Relaxed point defects in GeSi (R-3m)

Each is one defect in a periodic cell, named by the atoms that it adds and removes. Nearby atoms may have rearranged, and its site needn't be the most stable one. Unless it was free, the lattice is the bulk crystal's, which may come from another functional.

One Ge vacancy (Ge27Si28, charge +2), loosely relaxed in r2SCAN:
55
Lattice="-9.8158 3.4003 0 -1.9632 10.2009 0 -1.9632 -1.1334 -12.8295" pbc="T T T"
Ge -7.981 2.278 -11.611
Ge -3.933 2.26 -11.63
Ge -9.909 5.6 -11.606
Ge -5.807 5.71 -11.599
Ge -11.656 9.117 -11.638
Ge -7.69 9.053 -11.597
Ge -10.34 3.165 -10.83
Ge -3.737 0.021 -10.713
Ge -5.968 3.385 -10.726
Ge -7.878 6.743 -10.741
Ge -11.833 6.85 -10.723
Ge -3.795 6.871 -10.719
Ge -9.713 10.241 -10.702
Si -9.903 3.362 -8.403
Si -5.912 3.39 -8.335
Si -11.795 6.809 -8.323
Si -7.87 6.785 -8.34
Si -3.918 6.829 -8.316
Si -9.812 10.2 -8.308
Si -5.873 10.199 -8.307
Si -5.883 1.13 -7.584
Si -1.964 1.138 -7.567
Si -7.892 4.51 -7.648
Si -3.94 4.534 -7.607
Si -9.813 7.926 -7.578
Si -5.891 7.93 -7.592
Si -11.77 11.341 -7.57
Si -7.873 4.523 -5.258
Si -1.971 1.139 -5.208
Si -3.933 4.547 -5.239
Si -9.81 7.936 -5.212
Si -5.891 7.929 -5.224
Si -11.775 11.332 -5.212
Si -7.838 11.329 -5.224
Si -7.842 2.268 -4.515
Si -3.922 2.28 -4.487
Si -9.808 5.653 -4.499
Si -5.89 5.663 -4.504
Si -1.954 5.667 -4.487
Si -7.833 9.068 -4.48
Si -3.902 9.075 -4.49
Ge -3.918 2.279 -2.087
Ge -9.803 5.736 -2.065
Ge -5.888 5.668 -2.091
Ge -1.958 5.681 -2.089
Ge -3.965 9.047 -2.051
Ge -7.827 9.079 -2.075
Ge -9.755 12.452 -2.088
Ge -9.779 3.413 -1.459
Ge -5.861 3.414 -1.214
Ge -1.962 3.422 -1.232
Ge -7.815 6.818 -1.208
Ge -3.901 6.788 -1.21
Ge -9.788 10.19 -1.237
Ge -5.871 10.235 -1.203

One Ge vacancy (Ge27Si28, charge -2), loosely relaxed in r2SCAN:
55
Lattice="-9.8158 3.4003 0 -1.9632 10.2009 0 -1.9632 -1.1334 -12.8295" pbc="T T T"
Ge -7.908 9.102 -12.011
Ge -7.872 2.232 -11.591
Ge -3.946 2.278 -11.609
Ge -9.807 5.678 -11.608
Ge -5.938 5.722 -11.608
Ge -11.765 9.095 -11.604
Ge -3.991 9.106 -11.611
Ge -4.047 -0.018 -10.783
Ge -9.832 3.4 -10.767
Ge -5.907 3.431 -10.768
Ge -11.781 6.815 -10.763
Ge -3.928 6.822 -10.77
Ge -7.876 6.928 -10.778
Ge -9.737 10.158 -10.739
Si -9.84 3.405 -8.356
Si -11.799 6.818 -8.356
Si -7.889 6.825 -8.362
Si -5.928 10.21 -8.369
Si -5.919 3.416 -8.346
Si -3.95 6.806 -8.35
Si -9.841 10.21 -8.332
Si -5.907 1.147 -7.572
Si -1.982 1.149 -7.624
Si -3.939 4.538 -7.576
Si -7.874 4.557 -7.591
Si -5.911 7.94 -7.595
Si -9.832 7.951 -7.56
Si -11.799 11.347 -7.575
Si -1.988 1.136 -5.273
Si -7.874 4.535 -5.22
Si -3.941 4.508 -5.199
Si -9.825 7.943 -5.2
Si -5.919 7.931 -5.24
Si -7.861 11.317 -5.209
Si -11.829 11.359 -5.203
Si -7.866 2.263 -4.463
Si -9.838 5.671 -4.464
Si -5.89 5.658 -4.458
Si -1.977 5.684 -4.462
Si -3.919 2.23 -4.414
Si -7.85 9.055 -4.399
Si -3.982 9.102 -4.448
Ge -3.791 1.82 -1.976
Ge -5.845 5.579 -2.036
Ge -9.832 5.725 -2.046
Ge -1.975 5.767 -2.049
Ge -7.403 9.168 -1.971
Ge -4.446 9.429 -2.044
Ge -9.882 12.442 -2.046
Ge -5.825 3.227 -1.215
Ge -9.997 3.419 -1.242
Ge -2.056 3.431 -1.239
Ge -7.822 6.826 -1.239
Ge -4.01 7.01 -1.236
Ge -9.677 10.142 -1.231

One Ge vacancy (Ge27Si28, charge -4), loosely relaxed in r2SCAN:
55
Lattice="-9.8158 3.4003 0 -1.9632 10.2009 0 -1.9632 -1.1334 -12.8295" pbc="T T T"
Ge -7.868 9.079 -12.059
Ge -7.892 2.244 -11.612
Ge -3.956 2.271 -11.622
Ge -9.812 5.695 -11.612
Ge -5.947 5.697 -11.621
Ge -11.785 9.106 -11.627
Ge -3.985 9.113 -11.62
Ge -4.041 -0.021 -10.781
Ge -9.834 3.415 -10.759
Ge -5.913 3.424 -10.761
Ge -11.79 6.826 -10.766
Ge -3.943 6.826 -10.773
Ge -7.866 6.931 -10.778
Ge -9.726 10.155 -10.782
Si -7.89 6.824 -8.355
Si -3.962 6.826 -8.356
Si -9.852 10.215 -8.363
Si -5.933 10.215 -8.357
Si -9.857 3.414 -8.346
Si -5.927 3.418 -8.344
Si -11.811 6.815 -8.347
Si -5.925 1.149 -7.558
Si -1.996 1.15 -7.571
Si -7.886 4.561 -7.572
Si -3.954 4.556 -7.567
Si -9.843 7.96 -7.558
Si -5.919 7.955 -7.562
Si -11.804 11.349 -7.562
Si -2.019 1.133 -5.205
Si -7.894 4.545 -5.201
Si -3.97 4.523 -5.198
Si -9.841 7.954 -5.192
Si -5.922 7.965 -5.199
Si -7.88 11.34 -5.195
Si -11.856 11.368 -5.189
Si -7.887 2.273 -4.431
Si -3.959 2.277 -4.379
Si -9.861 5.681 -4.427
Si -5.917 5.685 -4.43
Si -1.996 5.689 -4.438
Si -7.88 9.082 -4.381
Si -3.979 9.098 -4.329
Ge -9.86 5.7 -1.998
Ge -5.917 5.651 -2.007
Ge -2.012 5.699 -2.016
Ge -9.881 12.482 -2.008
Ge -3.943 1.83 -1.932
Ge -7.484 9.272 -1.937
Ge -4.482 9.38 -1.884
Ge -5.83 3.333 -1.253
Ge -9.973 3.37 -1.264
Ge -2.098 3.38 -1.266
Ge -7.862 6.914 -1.256
Ge -3.966 6.966 -1.268
Ge -9.736 10.145 -1.271

One Ge vacancy (Ge27Si28, charge +1, atomic moments summing to 0.5 μB), loosely relaxed in r2SCAN:
55
Lattice="-9.8158 3.4003 0 -1.9632 10.2009 0 -1.9632 -1.1334 -12.8295" pbc="T T T"
Ge -3.935 2.249 -11.637
Ge -7.974 2.275 -11.631
Ge -9.912 5.598 -11.633
Ge -5.79 5.73 -11.615
Ge -7.686 9.043 -11.609
Ge -11.675 9.123 -11.647
Ge -10.356 3.155 -10.837
Ge -7.879 6.732 -10.763
Ge -3.681 -0.014 -10.73
Ge -5.959 3.397 -10.738
Ge -11.837 6.851 -10.743
Ge -3.798 6.981 -10.749
Ge -9.712 10.234 -10.725
Si -9.904 3.362 -8.402
Si -7.869 6.788 -8.355
Si -5.915 3.392 -8.345
Si -11.796 6.799 -8.341
Si -3.923 6.821 -8.333
Si -9.819 10.202 -8.327
Si -5.883 10.2 -8.32
Si -7.892 4.515 -7.651
Si -5.889 1.129 -7.594
Si -1.972 1.133 -7.564
Si -3.938 4.531 -7.61
Si -9.817 7.928 -7.595
Si -5.888 7.932 -7.594
Si -11.779 11.337 -7.575
Si -7.885 4.519 -5.259
Si -1.966 1.137 -5.211
Si -3.938 4.544 -5.236
Si -9.814 7.932 -5.226
Si -5.89 7.933 -5.224
Si -11.775 11.332 -5.221
Si -7.849 11.335 -5.232
Si -7.848 2.265 -4.494
Si -3.923 2.273 -4.483
Si -9.811 5.66 -4.481
Si -5.898 5.666 -4.502
Si -1.955 5.667 -4.482
Si -7.837 9.069 -4.482
Si -3.902 9.074 -4.475
Ge -3.91 2.276 -2.077
Ge -9.801 5.651 -2.065
Ge -5.892 5.663 -2.083
Ge -1.955 5.676 -2.079
Ge -7.82 9.087 -2.075
Ge -3.881 9.083 -2.05
Ge -9.825 12.484 -2.083
Ge -5.883 3.392 -1.238
Ge -1.935 3.407 -1.241
Ge -7.847 6.81 -1.233
Ge -3.908 6.812 -1.228
Ge -9.783 10.211 -1.248
Ge -5.839 10.215 -1.218
Ge -9.757 3.412 -1.069

One Ge vacancy (Ge27Si28, charge -3, atomic moments summing to 0.6 μB), loosely relaxed in r2SCAN:
55
Lattice="-9.8158 3.4003 0 -1.9632 10.2009 0 -1.9632 -1.1334 -12.8295" pbc="T T T"
Ge -7.889 9.091 -12.033
Ge -7.892 2.24 -11.594
Ge -3.958 2.276 -11.607
Ge -9.814 5.692 -11.604
Ge -5.951 5.709 -11.605
Ge -11.784 9.102 -11.61
Ge -3.993 9.112 -11.606
Ge -4.049 -0.017 -10.775
Ge -9.84 3.414 -10.757
Ge -5.919 3.428 -10.759
Ge -11.792 6.823 -10.759
Ge -3.944 6.826 -10.766
Ge -7.875 6.934 -10.769
Ge -9.738 10.156 -10.76
Si -7.897 6.829 -8.352
Si -5.937 10.219 -8.358
Si -9.855 3.414 -8.346
Si -5.932 3.42 -8.341
Si -11.814 6.821 -8.346
Si -3.964 6.819 -8.348
Si -9.856 10.217 -8.345
Si -5.924 1.152 -7.561
Si -1.995 1.153 -7.591
Si -7.887 4.563 -7.574
Si -3.956 4.55 -7.567
Si -9.845 7.959 -7.555
Si -5.922 7.953 -7.574
Si -11.81 11.353 -7.562
Si -2.015 1.141 -5.232
Si -7.894 4.547 -5.203
Si -3.963 4.524 -5.195
Si -9.844 7.954 -5.192
Si -5.931 7.954 -5.214
Si -7.882 11.332 -5.199
Si -11.851 11.368 -5.189
Si -7.885 2.274 -4.443
Si -3.952 2.26 -4.394
Si -9.86 5.682 -4.439
Si -5.912 5.678 -4.44
Si -1.995 5.691 -4.442
Si -7.876 9.073 -4.384
Si -3.988 9.105 -4.382
Ge -3.89 1.828 -1.954
Ge -5.896 5.619 -2.017
Ge -9.857 5.72 -2.015
Ge -2.009 5.734 -2.024
Ge -9.894 12.465 -2.024
Ge -7.452 9.236 -1.947
Ge -4.456 9.405 -1.946
Ge -5.841 3.285 -1.227
Ge -9.984 3.403 -1.242
Ge -2.093 3.404 -1.245
Ge -7.852 6.88 -1.242
Ge -4.001 6.985 -1.241
Ge -9.719 10.145 -1.247

One Si vacancy (Ge28Si27, charge +2), loosely relaxed in r2SCAN:
55
Lattice="-9.8158 3.4003 0 -1.9632 10.2009 0 -1.9632 -1.1334 -12.8295" pbc="T T T"
Ge -7.865 2.252 -11.571
Ge -3.933 2.265 -11.558
Ge -9.822 5.658 -11.565
Ge -5.886 5.696 -11.578
Ge -3.992 9.034 -11.6
Ge -11.774 9.063 -11.531
Ge -7.826 9.058 -11.54
Ge -9.829 3.385 -10.754
Ge -3.919 0.002 -10.672
Ge -5.893 3.395 -10.739
Ge -11.772 6.782 -10.692
Ge -7.838 6.796 -10.692
Ge -3.921 6.799 -10.688
Ge -9.801 10.192 -10.71
Si -9.84 3.389 -8.322
Si -5.903 3.415 -8.319
Si -11.778 6.798 -8.28
Si -7.859 6.794 -8.282
Si -3.926 6.792 -8.288
Si -9.808 10.196 -8.305
Si -5.902 10.212 -8.27
Si -5.895 1.146 -7.555
Si -7.857 4.529 -7.567
Si -3.924 4.528 -7.553
Si -5.866 7.941 -7.557
Si -11.775 11.333 -7.578
Si -1.958 1.114 -7.543
Si -9.802 7.936 -7.549
Si -1.957 1.214 -5.155
Si -7.864 4.518 -5.193
Si -3.928 4.545 -5.196
Si -9.797 7.941 -5.189
Si -5.955 7.894 -5.174
Si -11.72 11.3 -5.201
Si -7.851 11.349 -5.192
Ge -3.91 9.064 -4.58
Si -1.936 5.65 -4.459
Si -7.84 2.265 -4.43
Si -3.935 2.29 -4.446
Si -5.888 5.646 -4.439
Si -9.788 5.689 -4.427
Si -7.845 9.092 -4.428
Ge -3.926 2.244 -2.056
Ge -1.86 5.726 -2.069
Ge -9.907 5.638 -2.036
Ge -5.805 5.721 -2.038
Ge -7.702 9.046 -2.03
Ge -9.921 12.472 -2.034
Ge -5.946 3.393 -1.162
Ge -2.029 3.461 -1.162
Ge -7.871 6.74 -1.175
Ge -3.818 6.998 -1.211
Ge -2.371 10.029 -1.23
Ge -5.674 10.182 -1.161
Ge -9.72 10.227 -1.132

One Si vacancy (Ge28Si27, charge -2), loosely relaxed in r2SCAN:
55
Lattice="-9.8158 3.4003 0 -1.9632 10.2009 0 -1.9632 -1.1334 -12.8295" pbc="T T T"
Ge -3.945 9.102 -11.66
Ge -7.857 2.262 -11.567
Ge -3.941 2.279 -11.581
Ge -9.804 5.679 -11.576
Ge -5.91 5.712 -11.639
Ge -7.818 9.047 -11.637
Ge -11.789 9.091 -11.571
Ge -3.918 0.004 -10.696
Ge -9.826 3.405 -10.727
Ge -5.885 3.435 -10.737
Ge -11.771 6.814 -10.727
Ge -7.837 6.817 -10.673
Ge -3.939 6.844 -10.732
Ge -9.774 10.182 -10.734
Si -9.824 3.399 -8.319
Si -5.899 3.413 -8.313
Si -11.78 6.797 -8.313
Si -7.859 6.801 -8.278
Si -3.935 6.806 -8.317
Si -9.814 10.199 -8.32
Si -5.893 10.207 -8.292
Si -11.771 11.335 -7.562
Si -5.889 1.144 -7.542
Si -1.953 1.135 -7.538
Si -7.856 4.534 -7.537
Si -3.918 4.536 -7.547
Si -9.814 7.942 -7.536
Si -5.882 7.935 -7.521
Si -1.956 1.085 -5.179
Si -7.866 4.518 -5.176
Si -3.932 4.524 -5.173
Si -9.817 7.936 -5.171
Si -5.852 7.934 -5.164
Si -11.81 11.347 -5.208
Si -7.851 11.325 -5.17
Si -7.865 2.248 -4.435
Si -3.895 2.241 -4.431
Si -9.829 5.669 -4.431
Si -5.896 5.656 -4.431
Si -1.961 5.69 -4.448
Si -7.827 9.048 -4.424
Ge -3.893 9.047 -4.097
Ge -3.854 2.059 -2.013
Ge -5.82 5.632 -2.014
Ge -9.861 5.657 -2.013
Ge -2.039 5.845 -2.035
Ge -7.673 9.057 -2.005
Ge -9.969 12.521 -2.019
Ge -4.081 7.237 -1.285
Ge -5.318 9.813 -1.252
Ge -2.431 10.116 -1.296
Ge -5.896 3.299 -1.189
Ge -2.024 3.496 -1.212
Ge -7.852 6.751 -1.205
Ge -9.759 10.227 -1.196

One Si vacancy (Ge28Si27, charge -4), loosely relaxed in r2SCAN:
55
Lattice="-9.8158 3.4003 0 -1.9632 10.2009 0 -1.9632 -1.1334 -12.8295" pbc="T T T"
Ge -5.881 5.673 -11.676
Ge -7.834 9.059 -11.738
Ge -3.935 9.073 -11.671
Ge -7.856 2.262 -11.572
Ge -3.935 2.258 -11.589
Ge -9.795 5.672 -11.588
Ge -11.783 9.092 -11.587
Ge -3.923 -0.023 -10.725
Ge -9.825 3.395 -10.72
Ge -5.876 3.427 -10.722
Ge -11.765 6.811 -10.736
Ge -7.807 6.828 -10.732
Ge -3.934 6.823 -10.722
Ge -9.756 10.176 -10.733
Si -9.828 3.399 -8.305
Si -5.898 3.403 -8.307
Si -11.785 6.799 -8.319
Si -7.861 6.807 -8.319
Si -3.934 6.811 -8.31
Si -9.833 10.208 -8.316
Si -5.902 10.202 -8.312
Si -5.895 1.134 -7.526
Si -1.966 1.141 -7.527
Si -7.855 4.544 -7.532
Si -3.924 4.542 -7.536
Si -9.816 7.941 -7.534
Si -5.894 7.938 -7.518
Si -11.779 11.339 -7.507
Si -1.978 1.105 -5.163
Si -7.867 4.515 -5.163
Si -3.938 4.542 -5.17
Si -9.828 7.924 -5.169
Si -5.88 7.942 -5.157
Si -7.853 11.329 -5.161
Si -11.839 11.357 -5.148
Si -7.863 2.245 -4.404
Si -3.914 2.28 -4.408
Si -9.831 5.657 -4.404
Si -5.902 5.671 -4.405
Si -1.957 5.685 -4.412
Si -7.855 9.052 -4.407
Ge -3.957 9.081 -4.023
Ge -3.935 2.121 -1.985
Ge -9.844 5.557 -1.977
Ge -5.786 5.715 -1.979
Ge -2.05 5.742 -1.989
Ge -7.732 9.1 -1.983
Ge -9.927 12.53 -1.978
Ge -5.352 9.898 -1.418
Ge -3.919 7.287 -1.339
Ge -2.376 9.98 -1.331
Ge -5.876 3.395 -1.215
Ge -1.977 3.423 -1.233
Ge -7.843 6.773 -1.233
Ge -9.773 10.195 -1.231

One Si vacancy (Ge28Si27, charge -1, atomic moments summing to 0.5 μB), loosely relaxed in r2SCAN:
55
Lattice="-9.8158 3.4003 0 -1.9632 10.2009 0 -1.9632 -1.1334 -12.8295" pbc="T T T"
Ge -3.992 9.053 -11.724
Ge -7.858 2.248 -11.565
Ge -3.945 2.267 -11.583
Ge -9.817 5.661 -11.564
Ge -5.919 5.69 -11.608
Ge -7.84 9.025 -11.588
Ge -11.801 9.076 -11.559
Ge -9.852 3.373 -10.769
Ge -3.92 -0.011 -10.717
Ge -5.888 3.413 -10.729
Ge -11.781 6.799 -10.72
Ge -3.948 6.829 -10.724
Ge -9.798 10.176 -10.728
Ge -7.842 6.793 -10.644
Si -9.825 3.393 -8.345
Si -5.889 3.415 -8.312
Si -11.774 6.802 -8.307
Si -3.925 6.811 -8.305
Si -9.803 10.201 -8.317
Si -5.882 10.203 -8.301
Si -7.845 6.808 -8.248
Si -5.874 1.144 -7.555
Si -1.943 1.132 -7.556
Si -7.85 4.532 -7.551
Si -11.761 11.341 -7.567
Si -3.911 4.539 -7.545
Si -9.809 7.948 -7.535
Si -5.853 7.95 -7.494
Si -1.93 1.157 -5.192
Si -7.846 4.532 -5.189
Si -3.915 4.542 -5.172
Si -9.803 7.961 -5.175
Si -7.819 11.337 -5.184
Si -11.748 11.352 -5.205
Si -5.844 7.947 -5.11
Si -7.816 2.264 -4.439
Si -3.884 2.262 -4.427
Si -9.792 5.704 -4.441
Si -5.875 5.663 -4.414
Si -1.948 5.701 -4.434
Si -7.821 9.071 -4.416
Ge -3.821 9.118 -4.189
Ge -3.861 2.059 -2.013
Ge -9.874 5.641 -2.034
Ge -5.814 5.642 -1.998
Ge -2.062 5.847 -2.023
Ge -7.77 9.024 -2.004
Ge -9.923 12.526 -2.031
Ge -2.426 10.048 -1.43
Ge -5.878 3.306 -1.176
Ge -2.03 3.485 -1.208
Ge -7.868 6.718 -1.187
Ge -4.092 7.257 -1.234
Ge -5.526 9.826 -1.203
Ge -9.797 10.237 -1.177

One Si vacancy (Ge28Si27, charge -3, atomic moments summing to 0.6 μB), loosely relaxed in r2SCAN:
55
Lattice="-9.8158 3.4003 0 -1.9632 10.2009 0 -1.9632 -1.1334 -12.8295" pbc="T T T"
Ge -7.825 9.051 -11.699
Ge -3.94 9.089 -11.664
Ge -7.857 2.26 -11.57
Ge -3.937 2.269 -11.582
Ge -9.8 5.673 -11.581
Ge -5.899 5.689 -11.647
Ge -11.785 9.093 -11.582
Ge -3.923 -0.01 -10.712
Ge -9.826 3.399 -10.721
Ge -5.882 3.428 -10.726
Ge -11.767 6.815 -10.733
Ge -7.826 6.825 -10.701
Ge -3.935 6.833 -10.728
Ge -9.762 10.177 -10.735
Si -9.826 3.399 -8.311
Si -5.9 3.409 -8.308
Si -11.783 6.8 -8.317
Si -7.862 6.806 -8.297
Si -3.935 6.81 -8.315
Si -9.823 10.205 -8.318
Si -5.897 10.206 -8.303
Si -5.891 1.14 -7.533
Si -1.96 1.14 -7.534
Si -7.857 4.54 -7.534
Si -3.921 4.54 -7.543
Si -9.816 7.944 -7.535
Si -5.889 7.937 -7.52
Si -11.776 11.338 -7.532
Si -1.967 1.1 -5.174
Si -7.867 4.519 -5.169
Si -3.935 4.533 -5.173
Si -9.826 7.933 -5.171
Si -5.869 7.935 -5.162
Si -7.854 11.329 -5.164
Si -11.827 11.356 -5.175
Si -7.865 2.25 -4.416
Si -3.906 2.262 -4.421
Si -9.83 5.666 -4.419
Si -5.898 5.662 -4.415
Si -1.962 5.691 -4.429
Si -7.843 9.049 -4.418
Ge -3.933 9.071 -4.068
Ge -3.883 2.093 -2
Ge -9.853 5.609 -1.997
Ge -5.801 5.664 -1.993
Ge -2.041 5.797 -2.011
Ge -7.702 9.071 -1.997
Ge -9.948 12.528 -1.995
Ge -5.324 9.842 -1.356
Ge -4.004 7.247 -1.297
Ge -2.405 10.052 -1.311
Ge -5.882 3.336 -1.203
Ge -1.996 3.465 -1.219
Ge -7.845 6.756 -1.218
Ge -9.762 10.212 -1.215

One interstitial Ge atom (Ge29Si28, charge +2), relaxed in r2SCAN:
57
Lattice="-9.8158 3.4003 0 -1.9632 10.2009 0 -1.9632 -1.1334 -12.8295" pbc="T T T"
Ge -5.895 5.683 -11.81
Ge -7.897 2.266 -11.625
Ge -3.89 2.274 -11.631
Ge -9.843 5.658 -11.631
Ge -11.749 9.058 -11.637
Ge -7.843 9.122 -11.633
Ge -3.945 9.124 -11.636
Ge -9.817 3.414 -10.752
Ge -5.882 3.351 -10.801
Ge -7.9 6.852 -10.801
Ge -3.855 6.854 -10.814
Ge -9.801 10.211 -10.757
Ge -3.919 0.028 -10.747
Ge -11.762 6.821 -10.746
Ge -5.885 5.677 -9.261
Si -9.847 3.439 -8.359
Si -11.807 6.809 -8.354
Si -9.824 10.214 -8.361
Si -5.876 10.23 -8.354
Si -5.919 3.305 -8.304
Si -7.945 6.882 -8.319
Si -3.846 6.87 -8.315
Si -5.899 1.056 -7.553
Si -1.972 1.168 -7.582
Si -7.896 4.539 -7.571
Si -3.916 4.53 -7.555
Si -9.89 7.99 -7.568
Si -5.874 7.999 -7.561
Si -11.706 11.422 -7.571
Si -1.969 1.16 -5.234
Si -7.865 4.548 -5.217
Si -3.94 4.547 -5.204
Si -9.815 7.951 -5.22
Si -5.89 7.953 -5.207
Si -7.859 11.344 -5.205
Si -11.777 11.358 -5.218
Si -7.844 2.284 -4.471
Si -3.923 2.28 -4.478
Si -9.819 5.692 -4.484
Si -5.897 5.683 -4.492
Si -1.956 5.685 -4.502
Si -7.849 9.084 -4.477
Si -3.916 9.101 -4.501
Ge -3.935 2.285 -2.077
Ge -9.82 5.684 -2.084
Ge -5.93 5.663 -2.098
Ge -1.937 5.662 -2.104
Ge -7.853 9.08 -2.077
Ge -3.926 9.127 -2.107
Ge -9.817 12.479 -2.075
Ge -3.92 6.823 -1.417
Ge -9.796 3.422 -1.243
Ge -5.881 3.412 -1.233
Ge -1.957 3.41 -1.243
Ge -7.85 6.823 -1.239
Ge -9.801 10.214 -1.243
Ge -5.883 10.221 -1.242

One interstitial Ge atom (Ge29Si28, charge -2), loosely relaxed in r2SCAN:
57
Lattice="-9.8158 3.4003 0 -1.9632 10.2009 0 -1.9632 -1.1334 -12.8295" pbc="T T T"
Ge -9.83 5.738 -11.685
Ge -7.867 2.304 -11.634
Ge -3.949 2.272 -11.574
Ge -5.902 5.701 -11.599
Ge -11.794 9.108 -11.638
Ge -7.875 9.093 -11.607
Ge -3.946 9.112 -11.624
Ge -9.813 3.492 -10.84
Ge -11.785 6.85 -10.773
Ge -3.909 6.852 -10.753
Ge -9.827 10.243 -10.764
Ge -3.935 0.018 -10.727
Ge -5.9 3.431 -10.743
Ge -7.862 6.826 -10.743
Si -9.847 3.796 -8.489
Si -3.996 6.846 -8.355
Si -11.863 6.98 -8.376
Si -9.708 10.109 -8.375
Si -5.921 3.369 -8.342
Si -7.835 6.784 -8.332
Si -5.855 10.26 -8.335
Si -2.02 1.38 -7.67
Si -5.886 1.143 -7.625
Si -7.822 4.568 -7.616
Si -4.023 4.595 -7.613
Si -9.787 7.879 -7.632
Si -5.913 8 -7.619
Ge -3.061 8.935 -7.295
Si -11.666 10.132 -7.201
Si -1.974 1.165 -5.306
Si -7.882 4.532 -5.261
Si -9.841 7.928 -5.263
Si -5.913 7.945 -5.264
Si -7.859 11.335 -5.266
Si -3.95 4.548 -5.244
Si -11.77 11.252 -5.146
Si -3.916 9.084 -4.617
Si -7.853 2.271 -4.54
Si -3.935 2.283 -4.516
Si -9.837 5.67 -4.513
Si -5.911 5.686 -4.513
Si -7.871 9.082 -4.526
Si -1.988 5.606 -4.42
Ge -3.981 9.059 -2.15
Ge -3.962 2.259 -2.098
Ge -9.856 5.657 -2.1
Ge -5.916 5.687 -2.106
Ge -7.894 9.106 -2.129
Ge -9.862 12.467 -2.124
Ge -2.013 5.589 -2.032
Ge -5.918 3.408 -1.255
Ge -7.88 6.841 -1.294
Ge -9.855 10.203 -1.253
Ge -9.857 3.386 -1.25
Ge -1.985 3.357 -1.175
Ge -3.935 6.814 -1.22
Ge -5.902 10.194 -1.227

One interstitial Ge atom (Ge29Si28, charge +1, atomic moments summing to 0.3 μB), loosely relaxed in r2SCAN:
57
Lattice="-9.8158 3.4003 0 -1.9632 10.2009 0 -1.9632 -1.1334 -12.8295" pbc="T T T"
Ge -5.906 5.694 -11.779
Ge -7.895 2.282 -11.618
Ge -3.9 2.284 -11.625
Ge -9.848 5.675 -11.63
Ge -11.759 9.07 -11.627
Ge -7.855 9.123 -11.638
Ge -3.947 9.116 -11.624
Ge -3.926 0.031 -10.753
Ge -9.822 3.427 -10.754
Ge -5.887 3.368 -10.777
Ge -7.898 6.857 -10.791
Ge -3.867 6.85 -10.779
Ge -9.806 10.225 -10.756
Ge -11.77 6.829 -10.739
Ge -5.858 5.646 -9.179
Si -9.833 3.449 -8.359
Si -9.831 10.203 -8.356
Si -5.868 10.218 -8.356
Si -5.89 3.263 -8.273
Si -11.813 6.805 -8.34
Si -7.934 6.884 -8.324
Si -3.809 6.871 -8.28
Si -5.904 1.027 -7.559
Si -1.977 1.162 -7.597
Si -7.876 4.542 -7.586
Si -3.926 4.533 -7.565
Si -9.894 7.982 -7.582
Si -5.871 7.99 -7.573
Si -11.694 11.446 -7.576
Si -1.969 1.158 -5.248
Si -7.861 4.538 -5.23
Si -3.931 4.546 -5.22
Si -9.816 7.944 -5.232
Si -5.886 7.947 -5.22
Si -7.858 11.331 -5.212
Si -11.772 11.359 -5.225
Si -7.845 2.278 -4.478
Si -3.927 2.28 -4.494
Si -9.82 5.686 -4.496
Si -5.895 5.679 -4.508
Si -1.954 5.689 -4.515
Si -7.851 9.074 -4.485
Si -3.917 9.105 -4.515
Ge -3.94 2.29 -2.091
Ge -9.825 5.684 -2.092
Ge -5.928 5.671 -2.111
Ge -1.95 5.672 -2.116
Ge -7.857 9.081 -2.083
Ge -3.93 9.127 -2.12
Ge -9.818 12.479 -2.078
Ge -3.925 6.831 -1.394
Ge -9.801 3.42 -1.24
Ge -5.883 3.42 -1.233
Ge -1.96 3.418 -1.244
Ge -7.853 6.821 -1.241
Ge -9.807 10.213 -1.238
Ge -5.884 10.229 -1.25

One interstitial Ge atom (Ge29Si28, charge -1, atomic moments summing to 0.4 μB), loosely relaxed in r2SCAN:
57
Lattice="-9.8158 3.4003 0 -1.9632 10.2009 0 -1.9632 -1.1334 -12.8295" pbc="T T T"
Ge -9.838 5.725 -11.667
Ge -7.879 2.297 -11.62
Ge -3.951 2.277 -11.595
Ge -5.904 5.697 -11.616
Ge -11.795 9.101 -11.647
Ge -7.868 9.086 -11.615
Ge -3.949 9.104 -11.614
Ge -5.902 3.426 -10.759
Ge -9.823 3.476 -10.809
Ge -11.792 6.847 -10.782
Ge -7.859 6.819 -10.758
Ge -3.914 6.837 -10.764
Ge -9.825 10.228 -10.775
Ge -3.936 0.022 -10.74
Si -5.938 3.351 -8.36
Si -9.836 3.798 -8.45
Si -7.826 6.781 -8.352
Si -4.035 6.771 -8.365
Si -11.856 6.973 -8.388
Si -9.722 10.101 -8.385
Si -5.864 10.261 -8.345
Si -2.02 1.378 -7.66
Si -5.896 1.131 -7.623
Si -4.031 4.546 -7.616
Si -7.809 4.573 -7.607
Si -9.776 7.87 -7.644
Si -5.903 8.002 -7.616
Ge -3.092 8.912 -7.262
Si -11.703 10.127 -7.215
Si -1.985 1.196 -5.289
Si -7.87 4.547 -5.256
Si -3.965 4.548 -5.253
Si -9.827 7.932 -5.274
Si -5.916 7.946 -5.259
Si -7.86 11.336 -5.265
Si -11.766 11.292 -5.137
Si -3.934 9.111 -4.592
Si -7.84 2.285 -4.526
Si -3.945 2.29 -4.499
Si -1.978 5.629 -4.478
Si -9.827 5.682 -4.504
Si -5.91 5.689 -4.494
Si -7.871 9.08 -4.515
Ge -3.96 2.269 -2.086
Ge -1.997 5.614 -2.074
Ge -9.848 5.667 -2.094
Ge -5.913 5.691 -2.09
Ge -7.883 9.101 -2.117
Ge -3.959 9.076 -2.134
Ge -9.849 12.473 -2.112
Ge -7.875 6.839 -1.276
Ge -9.845 10.207 -1.26
Ge -9.836 3.4 -1.242
Ge -5.913 3.416 -1.241
Ge -1.98 3.377 -1.199
Ge -3.923 6.816 -1.238
Ge -5.896 10.201 -1.234
